Relaxed structures: P-3m1 Hf2N2S(0001) on P-3m1 CaZn2P2(0001)

4 cells of Hf2N2S(0001) on 3 of CaZn2P2(0001), with [2-1-10] along [1-100]; the film is strained by −2.9% and −2.9% in the plane and +2.1% along its normal. The learned potential PET-MAD placed the film on the substrate, for up to three pairs of terminations. DFT then relaxed up to 6 Å on each side of the interface, with the rest of the substrate held and the rest of the film rigid, and the same atoms of each slab alone.

The strained slab of P-3m1 Hf2N2S(0001) alone (32 Hf, 32 N and 16 S atoms), relaxed in r2SCAN+rVV10:
80
Lattice="0 6.9347 0 -6.0056 -3.4673 0 0 0 38.4" pbc="T T F"
N -4.999 -0.586 6.915
N -1.997 1.148 6.915
N -4.999 2.881 6.915
N -1.997 4.615 6.915
Hf -6 -2.32 7.493
Hf -2.998 -0.586 7.493
Hf -6 1.148 7.493
Hf -2.998 2.881 7.493
S -3.998 1.147 9.393
S -0.995 2.88 9.393
S -3.998 4.614 9.393
S -0.995 6.348 9.393
Hf -4.999 -0.586 11.313
Hf -1.996 1.147 11.313
Hf -4.999 2.881 11.313
Hf -1.996 4.615 11.313
N -6 -2.32 11.796
N -2.997 -0.586 11.796
N -6 1.147 11.796
N -2.997 2.881 11.796
N -4.999 -0.586 13.527
N -1.996 1.147 13.527
N -4.999 2.881 13.527
N -1.996 4.614 13.527
Hf -5.999 -2.319 14.015
Hf -2.996 -0.586 14.015
Hf -5.999 1.148 14.015
Hf -2.996 2.882 14.015
S -3.996 1.145 15.928
S -0.994 2.878 15.928
S -3.996 4.612 15.928
S -0.994 6.346 15.928
Hf -4.999 -0.587 17.84
Hf -1.996 1.146 17.84
Hf -4.999 2.88 17.84
Hf -1.996 4.614 17.84
N -6 -2.32 18.328
N -2.997 -0.587 18.328
N -6 1.147 18.328
N -2.997 2.881 18.328
N -4.999 -0.586 20.058
N -1.996 1.147 20.058
N -4.999 2.881 20.058
N -1.996 4.614 20.058
Hf -5.999 -2.319 20.546
Hf -2.996 -0.586 20.546
Hf -5.999 1.148 20.546
Hf -2.996 2.882 20.546
S -3.996 1.145 22.458
S -0.994 2.878 22.458
S -3.996 4.612 22.458
S -0.994 6.346 22.458
Hf -4.999 -0.587 24.37
Hf -1.996 1.146 24.37
Hf -4.999 2.88 24.37
Hf -1.996 4.614 24.37
N -6 -2.32 24.858
N -2.997 -0.587 24.858
N -6 1.147 24.858
N -2.997 2.881 24.858
N -4.999 -0.586 26.588
N -1.996 1.147 26.588
N -4.999 2.881 26.588
N -1.996 4.614 26.588
Hf -6.001 -2.319 27.08
Hf -2.998 -0.586 27.08
Hf -6.001 1.148 27.08
Hf -2.998 2.882 27.08
S -3.993 1.147 28.987
S -0.99 2.88 28.987
S -3.993 4.614 28.987
S -0.99 6.348 28.987
Hf -5.001 -0.587 30.898
Hf -1.998 1.147 30.898
Hf -5.001 2.881 30.898
Hf -1.998 4.614 30.898
N -6.002 -2.319 31.487
N -2.999 -0.586 31.487
N -6.002 1.148 31.487
N -2.999 2.882 31.487
